Relaxed point defects in InGa3O6 (P-1)

Each is one defect in a periodic cell, named by the atoms that it adds and removes. Nearby atoms may have rearranged, and its site needn't be the most stable one. Unless it was free, the lattice is the bulk crystal's, which may come from another functional.

Al in place of one In atom (AlGa24In7O48), loosely relaxed in r2SCAN:
80
Lattice="-1.5567 7.6273 5.7472 7.8811 6.3026 0.0064 -7.8362 4.9696 -5.7348" pbc="T T T"
O -3.194 9.117 -5.329
Al -6.245 7.182 -4.67
Ga -3.208 7.178 -4.673
O -1.565 11.535 -4.423
O -6.248 5.306 -4.333
Ga -4.712 4.273 -4.075
Ga 0.045 10.665 -4.086
Ga -3.063 10.478 -4.039
O -7.763 7.453 -3.556
O -4.764 7.451 -3.517
O -1.745 7.534 -3.45
O -1.693 3.723 -2.307
O -6.38 9.998 -2.285
O -2.966 10.04 -2.262
O -0.077 10.066 -2.347
O 3.294 10.086 -2.299
Ga -4.703 7.02 -1.719
Ga 1.629 6.989 -1.66
Ga -1.594 7.084 -1.676
Ga 4.705 7.081 -1.68
Ga -3.043 13.325 -1.652
Ga 0.059 13.415 -1.732
O -0.006 6.143 -1.498
O -4.687 12.49 -1.511
O -1.468 12.379 -1.354
O 1.592 12.444 -1.417
O 3.19 6.032 -1.293
O -3.129 6.07 -1.344
Ga -3.128 4.094 -1.057
In 0.01 4.054 -1.093
In -4.696 10.408 -1.09
Ga -1.502 10.407 -1.054
In 1.594 10.367 -1.088
Ga -7.809 10.376 -1.037
O -4.756 8.334 -0.367
O -1.47 8.432 -0.387
O 4.82 8.434 -0.394
O 0.099 14.734 -0.382
O 0.101 2.001 -0.287
O 1.543 8.313 -0.339
O -3.186 14.635 -0.328
O 1.635 4.099 0.445
O -1.605 4.154 0.395
O -6.335 10.498 0.419
O -0.036 10.468 0.402
O -3.038 10.587 0.359
O 3.256 10.56 0.371
O -1.445 16.914 0.378
In -3.105 8.516 1.114
Ga 0.02 8.493 1.065
In 3.209 8.499 1.143
Ga 6.365 8.519 1.062
Ga 1.593 14.814 1.061
In -1.542 14.852 1.145
O 0.013 6.508 1.323
O -4.708 12.858 1.322
O 1.584 12.851 1.363
O -3.106 6.427 1.526
O 3.165 6.407 1.511
O -1.53 12.759 1.509
Ga -1.517 5.499 1.702
Ga 1.555 5.505 1.684
Ga 0.056 11.826 1.691
Ga -3.154 11.901 1.688
Ga 3.138 11.882 1.694
O -4.833 8.839 2.281
O -1.407 8.856 2.328
O 1.468 8.87 2.285
O 4.933 8.875 2.322
O 0.17 15.163 2.337
O 3.026 11.326 3.452
O 6.459 11.314 3.476
O 0.163 11.389 3.477
Ga -1.492 8.341 4.093
Ga 1.541 8.429 4.068
O 4.752 13.798 4.258
O 0.05 7.342 4.371
In 4.731 11.713 4.64
Ga 1.597 11.683 4.729
O 1.497 9.724 5.425

Al in place of one In atom (AlGa24In7O48, charge +2), loosely relaxed in r2SCAN:
80
Lattice="-1.5567 7.6273 5.7472 7.8811 6.3026 0.0064 -7.8362 4.9696 -5.7348" pbc="T T T"
O -3.218 9.088 -5.355
Al -6.107 7.347 -4.831
Ga -3.187 7.081 -4.687
O -1.674 11.502 -4.496
Ga -3.149 10.436 -4.065
Ga -0.132 10.613 -4.042
O -6.881 5.879 -3.949
O -7.677 7.077 -3.529
O -4.748 7.428 -3.549
O -1.752 7.491 -3.465
O -1.695 3.767 -2.328
O -6.42 10 -2.313
O -2.97 9.993 -2.296
O -0.089 10.026 -2.325
O 3.311 10.133 -2.199
Ga -4.685 6.995 -1.746
Ga 1.645 7.026 -1.687
Ga -1.582 7.102 -1.676
Ga -3.048 13.34 -1.677
O 0.016 6.173 -1.536
O -4.681 12.482 -1.548
Ga 0.052 13.288 -1.538
O 3.223 6.071 -1.365
O -1.503 12.327 -1.372
O -3.107 6.092 -1.315
O 1.627 12.43 -1.301
In -4.69 10.392 -1.161
In 0.007 4.105 -1.119
In 1.589 10.341 -1.062
Ga -7.824 10.403 -1.056
Ga -3.102 4.156 -0.989
Ga -1.528 10.369 -1.049
O -4.76 8.321 -0.378
O -1.466 8.444 -0.386
O 4.811 8.469 -0.426
O 0.073 14.734 -0.392
O 0.076 2.069 -0.304
O 1.551 8.309 -0.33
O -3.175 14.616 -0.319
O -3.032 10.595 0.341
O -1.571 4.155 0.427
O 1.628 4.157 0.444
O -6.331 10.448 0.353
O -0.024 10.477 0.409
O 3.272 10.559 0.403
O -1.435 16.956 0.394
Ga 6.278 8.457 0.919
Ga 1.575 14.757 0.977
In -3.105 8.545 1.097
Ga 0.014 8.51 1.065
In 3.202 8.517 1.162
In -1.53 14.891 1.173
O -0.029 6.544 1.326
O -4.659 12.711 1.333
O 1.634 12.878 1.43
O 3.132 6.426 1.482
O -3.12 6.478 1.528
O -1.405 12.795 1.474
Ga -1.546 5.533 1.713
Ga 1.516 5.579 1.675
Ga 0.131 11.802 1.72
Ga -2.993 11.944 1.658
Ga 3.17 11.871 1.706
Ga -5.641 11.187 1.866
O -4.887 9.182 2.241
O -1.415 8.897 2.324
O 1.452 8.863 2.298
O 4.986 8.863 2.293
O 0.218 15.223 2.31
O 3.055 11.292 3.447
O 6.445 11.323 3.483
O 0.188 11.382 3.503
Ga 3.144 14.78 4.01
Ga -1.508 8.38 4.08
Ga 1.538 8.398 4.068
O 4.724 13.837 4.181
O 0.02 7.386 4.496
Ga 1.647 11.732 4.683
In 4.722 11.737 4.655
O 1.518 9.703 5.413
